Relaxed structures: GaAs/Al0.25Ga0.75As0.8125P0.1875 on GaAs(001)

Each layer is strained to the substrate's lattice, and an alloy is one quasirandom cell.

A superlattice of the two layers (Al7As43Ga41P5), relaxed in r2SCAN:
96
Lattice="7.9917 0 0 0 7.9917 0 0 0 33.6977" pbc="T T T"
Ga 4.007 0.004 0.711
Ga 7.98 0.044 0.677
Ga 0 3.952 0.691
Ga 3.996 3.991 0.725
As 1.989 0.009 2.1
As 6.002 0.009 2.12
As 1.99 3.986 2.119
As 6.003 3.988 2.12
Ga 1.997 1.994 3.534
Ga 5.995 1.999 3.541
Ga 1.988 5.997 3.516
Ga 6.004 5.994 3.522
As 3.994 1.997 4.948
As 0.002 5.995 4.946
As 3.995 5.995 4.928
As 0.001 1.997 4.951
Ga 0 -0.001 6.362
Ga 0.001 3.997 6.361
Ga 3.995 4 6.354
Ga 3.995 7.988 6.356
As 1.999 3.998 7.772
As 5.992 3.998 7.772
As 1.999 7.99 7.772
As 5.992 7.99 7.772
Ga 1.998 1.998 9.184
Ga 5.993 1.997 9.185
Ga 1.998 5.994 9.186
Ga 5.994 5.995 9.187
As 0.001 1.997 10.601
As 3.994 1.997 10.599
As 0.001 5.996 10.601
As 3.995 5.995 10.599
Ga 3.992 0 12.015
Ga 0 3.997 12.013
Ga 3.996 3.996 12.009
Ga 0.004 7.991 12.02
As 2.001 3.997 13.424
As 5.99 3.997 13.424
As 2.002 7.99 13.444
As 5.991 7.991 13.424
Ga 1.999 2.009 14.849
Ga 5.993 1.997 14.835
Ga 5.989 5.995 14.841
Ga 2.003 5.983 14.855
As 4.004 2.006 16.259
As 7.985 2.007 16.256
As 4.004 5.985 16.277
As 7.983 5.985 16.256
Al 0.004 7.99 17.645
Ga 3.994 0.009 17.671
Ga 4.044 3.986 17.703
Al 7.947 3.997 17.679
As 1.986 0.013 19.082
As 6.006 0.007 19.06
As 1.989 3.985 19.055
P 6.005 3.985 19.059
Ga 5.995 5.946 20.411
Al 1.952 2.015 20.501
Ga 6.033 2.041 20.451
Ga 1.997 5.979 20.462
As 4.009 2.016 21.841
P 7.974 2.017 21.846
As 4.013 5.977 21.844
As 7.974 5.981 21.848
Ga 4.006 0.003 23.228
Al 7.979 0.047 23.191
Ga 7.946 3.955 23.239
Ga 4.045 3.993 23.276
As 1.989 0.007 24.62
As 6.002 0.005 24.623
As 1.993 3.99 24.621
P 6.001 3.989 24.622
Ga 2 2.007 26.04
Ga 5.991 2.043 25.991
Ga 5.997 5.946 25.982
Ga 1.993 5.985 26.032
As 4.012 2.015 27.429
As 7.974 2.015 27.428
As 4.013 5.976 27.43
As 7.972 5.976 27.425
Ga 4.01 0.005 28.824
Al 7.978 7.989 28.803
Ga 4.043 3.989 28.876
Al 7.947 3.997 28.858
As 1.987 0.012 30.213
As 6.005 0.006 30.237
As 1.99 3.985 30.231
P 6.004 3.987 30.237
Ga 6.038 2.042 31.629
Ga 5.994 5.947 31.589
Ga 1.999 5.996 31.612
Al 1.951 1.997 31.656
As 4.001 2.004 33.005
P 7.985 2.005 33.01
As 4.002 5.987 33.011
As 7.986 5.987 33.01
